Relaxed surfaces of YOGe2Si6 (R-3m)

Miller indices refer to the conventional cell with roughly a = 3.9 Å, c = 91.8 Å. A slab's termination, or an adsorbate's site, needn't be the most stable one. Unless it was free, the lattice is the bulk crystal's, which may come from another functional.

A (0001) slab (4 Ge, 2 O, 12 Si and 2 Y atoms), relaxed in r2SCAN:
20
Lattice="3.8552 0 0 -1.9276 3.3387 0 0 0 44.1157" pbc="T T F"
O 0 0 7.689
Y 0 2.226 8.213
Ge 1.928 1.113 10.427
Ge 0 2.226 11.438
Si 0 2.226 13.828
Si 0 0 14.601
Si 0 0 16.959
Si 1.928 1.113 17.742
Si 1.928 1.113 20.098
Si 0 2.226 20.88
Si 0 2.226 23.236
Si 0 0 24.018
Si 0 0 26.374
Si 1.928 1.113 27.157
Si 1.928 1.113 29.515
Si 0 2.226 30.288
Ge 0 2.226 32.678
Ge 0 0 33.689
Y 0 2.226 35.902
O 1.928 1.113 36.426
